Relaxed surfaces of K3LiSiO4 (P21/c)

Miller indices refer to the conventional cell with roughly a = 11.3 Å, b = 9.7 Å, c = 11.8 Å, beta = 121.3°. A slab's termination, or an adsorbate's site, needn't be the most stable one. Unless it was free, the lattice is the bulk crystal's, which may come from another functional.

A (100) slab (48 K, 16 Li, 64 O and 16 Si atoms), relaxed in r2SCAN with the first 72 atoms held:
144
Lattice="9.6697 0 0 0 11.7713 0 0 0 33.6103" pbc="T T F"
K 2.498 5.131 12.602
K 2.337 11.017 12.602
K 5.709 0.12 12.853
K 8.795 6.005 12.853
K 8.89 0.437 13.031
K 5.615 6.323 13.031
O 6.981 2.374 13.223
O 7.524 8.259 13.223
O 4.615 3.751 13.347
O 0.22 9.637 13.347
O 0.437 3.693 13.491
O 4.398 9.578 13.491
O 1.971 1.466 13.986
O 2.864 7.352 13.986
Si 5.92 3.192 14.176
Si 8.584 9.078 14.176
Li 8.368 3.254 14.275
Li 6.137 9.14 14.275
Li 3.533 2.632 14.542
Li 1.302 8.517 14.542
Si 1.085 2.693 14.641
Si 3.749 8.579 14.641
O 6.806 4.42 14.83
O 7.699 10.305 14.83
O 5.271 2.193 15.326
O 9.233 8.079 15.326
O 9.449 2.134 15.469
O 5.055 8.02 15.469
O 2.146 3.512 15.593
O 2.689 9.398 15.593
K 4.055 5.448 15.786
K 0.78 11.334 15.786
K 0.875 5.766 15.963
K 3.96 11.652 15.963
K 7.333 0.755 16.215
K 7.172 6.64 16.215
K 7.078 3.703 17.395
K 7.427 9.589 17.395
K 3.991 2.537 17.745
K 0.844 8.422 17.745
K 0.798 2.793 17.816
K 4.037 8.679 17.816
O 2.206 0.559 18.046
O 2.628 6.445 18.046
O 4.937 4.976 18.247
O 9.111 5.227 18.222
O 9.568 10.862 18.247
O 5.394 11.113 18.222
O 7.009 1.496 18.795
O 7.495 7.382 18.795
Si 3.623 5.581 19.03
Si 1.212 11.466 19.03
Li 1.176 5.621 19.051
Li 3.658 11.507 19.051
Si 6.047 0.303 19.402
Li 8.493 0.262 19.381
Li 6.011 6.148 19.381
Si 8.458 6.189 19.402
O 2.661 4.388 19.637
O 2.174 10.273 19.637
O 0.559 0.657 20.21
O 4.733 0.907 20.185
O 4.276 6.542 20.21
O 0.102 6.793 20.185
O 7.463 5.324 20.386
O 7.041 11.21 20.386
K 8.872 3.09 20.616
K 5.632 8.976 20.616
K 5.679 3.347 20.686
K 8.825 9.233 20.686
K 2.592 2.181 21.037
K 2.243 8.066 21.037
K 7.415 3.882 7.878
K 7.09 9.768 7.878
K 0.621 2.308 8.275
K 3.851 2.947 8.253
K 4.214 8.194 8.275
K 0.984 8.833 8.253
O 2.644 0.691 8.549
O 2.191 6.577 8.549
O 9.59 4.92 8.589
O 4.914 10.805 8.589
O 5.333 5.047 8.781
O 9.171 10.933 8.781
O 7.629 1.468 9.085
O 6.875 7.354 9.085
Si 1.193 5.577 9.384
Li 3.624 5.617 9.449
Li 1.211 11.502 9.449
Si 3.642 11.463 9.384
Li 6.03 0.275 9.681
Li 8.474 6.161 9.681
Si 8.488 0.261 9.814
Si 6.016 6.147 9.814
O 2.177 4.367 9.956
O 2.658 10.253 9.956
O 4.339 0.586 10.603
O 0.118 0.901 10.6
O 0.496 6.472 10.603
O 4.717 6.787 10.6
O 7.08 5.364 10.788
O 7.425 11.249 10.788
K 5.675 3.077 11.005
K 8.829 8.962 11.005
K 8.875 3.381 11.104
K 5.63 9.267 11.104
K 2.298 2.155 11.406
K 2.536 8.041 11.406
K 2.342 5.098 22.213
K 2.493 10.984 22.213
K 8.741 0.122 22.455
K 5.764 6.007 22.455
K 5.576 0.477 22.629
K 8.929 6.363 22.629
O 7.441 2.439 22.79
O 7.064 8.324 22.79
O 0.17 3.794 22.97
O 4.665 9.68 22.97
O 4.384 3.631 23.124
O 0.451 9.516 23.124
O 2.767 1.432 23.646
O 2.068 7.317 23.646
Si 8.534 3.178 23.767
Si 5.97 9.064 23.767
Li 6.084 3.245 23.966
Li 8.421 9.13 23.966
Li 1.255 2.631 24.145
Li 3.58 8.517 24.145
Si 3.69 2.656 24.289
Si 1.145 8.542 24.289
O 7.713 4.387 24.535
O 6.792 10.273 24.535
O 9.197 2.038 24.766
O 5.307 7.923 24.766
O 4.967 2.003 25.077
O 2.634 3.585 25.128
O 9.537 7.888 25.077
O 2.201 9.471 25.128
K 3.87 5.829 25.283
K 0.965 11.714 25.283
K 0.628 5.232 25.359
K 4.206 11.118 25.359
K 7.125 0.911 25.751
K 7.38 6.797 25.751

A (001) slab (48 K, 16 Li, 64 O and 16 Si atoms), relaxed in r2SCAN with the first 76 atoms held:
144
Lattice="9.6697 0 0 0 11.2725 0 0 0 35.0427" pbc="T T F"
K 3.991 4.171 12.079
K 2.337 9.338 12.202
K 7.333 1.935 12.8
K 5.679 7.102 12.923
K 8.872 6.908 13.105
K 3.96 1.264 13.415
O 7.009 4.523 13.515
K 0.78 0.947 13.593
O 0.22 9.254 13.768
O 2.206 3.395 13.923
O 4.398 9.345 13.893
O 7.699 10.867 13.972
K 2.592 6.792 14.101
O 4.733 5.401 14.742
Si 8.584 9.669 14.677
Li 6.137 9.785 14.676
Si 6.047 4.418 14.849
Li 8.493 4.378 14.873
O 7.524 8.429 14.878
O 0.559 5.291 14.969
O 5.394 2.909 15.053
Li 3.658 3.822 15.15
O 2.689 11.044 15.144
Si 1.212 3.783 15.173
O 9.568 2.8 15.28
Li 1.302 9.688 15.347
Si 3.749 9.805 15.345
K 7.427 1.409 15.922
O 7.041 4.806 16.1
O 2.864 8.606 16.051
O 9.233 10.128 16.13
O 5.055 10.219 16.254
K 5.615 7.254 16.429
O 2.174 3.678 16.508
K 8.795 6.936 16.608
K 4.037 1.293 16.917
K 0.844 1.099 17.099
K 2.498 6.266 17.222
K 7.172 10.136 17.821
K 8.825 4.03 17.943
K 5.632 3.836 18.125
K 0.875 9.465 18.435
O 7.495 1.451 18.535
K 4.055 9.147 18.613
O 4.615 6.182 18.788
O 2.628 0.323 18.943
O 0.437 6.273 18.913
O 6.806 7.795 18.992
K 2.243 3.72 19.121
Si 5.92 6.597 19.697
Li 8.368 6.713 19.696
O 0.102 2.329 19.762
Li 6.011 1.306 19.893
Si 8.458 1.346 19.869
O 6.981 5.357 19.899
O 4.276 2.219 19.989
O 9.111 11.11 20.074
Si 3.623 0.711 20.194
Li 1.176 0.75 20.17
O 2.146 7.972 20.165
O 4.937 11 20.301
Li 3.533 6.616 20.367
Si 1.085 6.733 20.366
K 7.078 9.609 20.942
O 7.463 1.734 21.12
O 1.971 5.534 21.071
O 5.271 7.056 21.15
O 9.449 7.147 21.275
K 8.89 4.182 21.45
O 2.661 0.606 21.528
K 5.709 3.865 21.628
K 0.798 9.493 21.938
K 3.991 9.299 22.12
K 2.337 3.194 22.242
K 7.333 7.064 22.841
K 5.679 0.958 22.964
K 6.899 5.34 8.086
K 8.712 10.335 8.089
K 5.507 9.795 8.218
K 0.854 4.389 8.501
O 7.403 7.837 8.526
K 4.052 3.754 8.685
O 4.562 0.906 8.813
O 0.438 1.083 8.927
O 2.681 6.3 8.852
O 6.648 2.74 9.032
K 2.259 10.149 9.023
Si 5.875 1.419 9.648
Li 8.344 1.673 9.551
O 0.095 8.581 9.73
O 7.011 0.228 9.752
O 9.026 6.063 9.849
Si 8.436 7.615 9.793
Li 1.174 6.971 9.876
Li 5.988 7.526 9.938
O 4.215 8.339 9.981
Si 3.637 6.781 10.09
O 2.138 2.855 10.163
O 5.017 5.854 10.174
Si 1.054 1.629 10.346
Li 3.494 1.403 10.362
K 7.168 4.446 10.968
O 1.911 0.439 11.117
O 7.486 7.921 11.108
O 5.254 1.784 11.151
O 9.406 2.123 11.207
O 2.694 6.638 11.444
K 8.904 10.384 11.444
K 5.716 10.076 11.616
K 0.858 4.433 11.9
K 8.812 0.696 23.142
K 3.954 6.326 23.427
K 0.766 6.017 23.599
O 6.976 9.763 23.599
O 0.264 3.005 23.836
O 4.416 3.345 23.891
O 7.759 4.69 23.925
O 2.184 8.48 23.935
K 2.502 0.682 24.075
Si 8.616 3.5 24.696
Li 6.175 3.726 24.681
O 7.531 2.274 24.879
O 4.653 10.547 24.868
Si 6.033 9.62 24.953
O 5.455 8.062 25.061
Li 3.681 8.875 25.105
Si 1.233 8.786 25.25
Li 8.496 9.43 25.167
O 0.644 10.338 25.193
O 2.659 4.9 25.291
O 9.575 7.82 25.313
Si 3.795 3.709 25.394
Li 1.325 3.456 25.492
O 3.021 2.388 26.011
K 7.411 6.252 26.02
O 9.232 4.046 26.116
O 5.108 4.223 26.229
O 6.988 10.101 26.191
K 5.618 1.374 26.358
K 8.816 0.74 26.542
O 2.267 8.564 26.517
K 4.163 6.606 26.825
K 0.958 6.067 26.954
K 2.77 11.061 26.957

A (10-1) slab (48 K, 16 Li, 64 O and 16 Si atoms), relaxed in r2SCAN with the first 76 atoms held:
144
Lattice="9.6697 0 0 0 11.2746 0 0 0 35.0343" pbc="T T F"
K 7.427 2.46 12.196
K 8.89 7.55 12.151
K 0.78 4.744 12.844
K 2.243 9.834 12.799
K 3.96 4.758 13.208
K 5.632 10.668 13.355
O 1.971 7.273 13.528
K 8.825 10.742 13.611
O 9.568 2.398 13.727
O 5.394 2.551 13.928
O 6.981 8.397 13.903
O 2.174 0.906 13.95
K 7.333 5 14.085
Si 1.212 2.046 14.651
Li 3.658 2.049 14.697
O 5.271 6.51 14.847
Li 3.533 7.407 14.812
O 2.206 3.337 14.874
O 9.449 6.357 14.872
Si 1.085 7.355 14.916
O 7.041 0.756 15.141
Si 5.92 8.012 15.099
O 4.615 9.011 15.143
Li 8.368 7.96 15.203
O 0.437 8.858 15.168
Li 8.493 2.044 15.318
Si 6.047 2.046 15.364
K 2.498 10.367 15.93
O 0.559 1.542 16.087
O 7.009 3.187 16.064
O 2.146 6.971 16.112
O 4.733 1.695 16.288
K 3.991 4.626 16.404
O 6.806 8.095 16.487
K 0.798 4.699 16.66
K 8.795 10.609 16.807
K 7.078 5.533 17.216
K 5.615 10.624 17.171
K 2.592 1.633 17.819
K 4.055 7.817 17.864
K 0.875 7.832 18.227
K 8.872 2.467 18.375
O 2.864 10.346 18.547
K 5.679 2.541 18.631
O 4.937 5.472 18.746
O 7.524 0.196 18.923
O 9.111 5.624 18.947
O 2.661 3.98 18.97
K 7.172 8.074 19.104
Li 1.176 5.123 19.716
Si 3.623 5.12 19.67
Li 1.302 10.481 19.831
O 2.628 6.41 19.894
O 5.055 9.43 19.891
O 9.233 9.583 19.866
Si 3.749 10.429 19.935
Si 8.584 11.086 20.118
O 4.398 0.656 20.187
O 0.22 0.81 20.162
O 7.463 3.83 20.16
Li 6.137 11.034 20.223
Li 6.011 5.117 20.337
Si 8.458 5.12 20.383
K 2.337 2.166 20.949
O 4.276 4.616 21.107
O 7.495 6.26 21.084
O 2.689 10.044 21.131
O 0.102 4.768 21.307
K 0.844 7.699 21.423
O 7.699 11.169 21.507
K 4.037 7.773 21.679
K 5.709 2.408 21.827
K 8.89 2.423 22.19
K 7.427 8.607 22.235
K 2.243 4.707 22.838
K 0.78 10.891 22.883
K 4.132 1.486 8.017
K 2.533 6.419 8.015
K 0.897 1.778 8.29
O 2.793 3.882 8.515
K 5.848 7.689 8.509
K 9.264 7.886 8.634
O 4.771 10.304 8.582
O 7.686 5.518 8.833
K 7.294 1.845 9.031
O 9.017 10.999 9.022
O 2.405 8.907 9.066
Si 3.494 10.041 9.567
Li 1.063 10.286 9.654
O 2.603 0.161 9.758
O 5.117 3.167 9.802
Si 3.793 4.141 9.802
O 4.392 5.691 9.826
O 9.231 3.445 9.883
Li 1.331 4.237 9.878
Li 6.181 4.862 9.851
Si 8.654 5.001 10.043
O 0.371 5.908 10.149
O 7.455 8.991 10.096
Li 5.897 10.173 10.178
Si 8.347 10.351 10.38
K 2.504 7.181 11.028
O 4.196 9.606 11.016
O 7.285 0.118 11.091
O 2.809 3.874 11.1
O 9.663 9.989 11.305
K 0.873 1.503 11.422
O 7.738 5.107 11.42
K 4.095 1.534 11.617
K 5.805 7.468 11.724
K 3.865 10.973 23.31
K 5.575 5.632 23.418
O 1.932 2.059 23.614
K 8.796 5.663 23.612
O 0.007 8.452 23.729
O 6.861 3.293 23.935
O 2.384 7.049 23.944
O 5.474 8.835 24.019
K 7.165 11.26 24.007
Si 1.323 8.091 24.654
O 9.299 1.258 24.885
Li 3.773 8.268 24.857
O 2.214 9.45 24.938
Si 1.016 2.166 24.991
O 5.278 1.475 25.209
Li 3.489 2.304 25.183
Li 8.338 2.929 25.156
Si 5.877 3.025 25.232
O 0.439 3.722 25.151
O 4.552 3.999 25.232
O 7.067 7.005 25.276
Li 8.607 8.155 25.381
Si 6.176 8.4 25.468
K 2.376 5.322 26.003
O 0.653 7.442 26.013
O 7.265 9.535 25.968
O 1.984 1.648 26.201
K 0.405 10.555 26.401
O 6.876 3.285 26.519
O 4.899 8.137 26.452
K 3.822 10.753 26.525
K 8.773 5.389 26.744
K 7.136 0.748 27.019
K 5.537 5.68 27.017
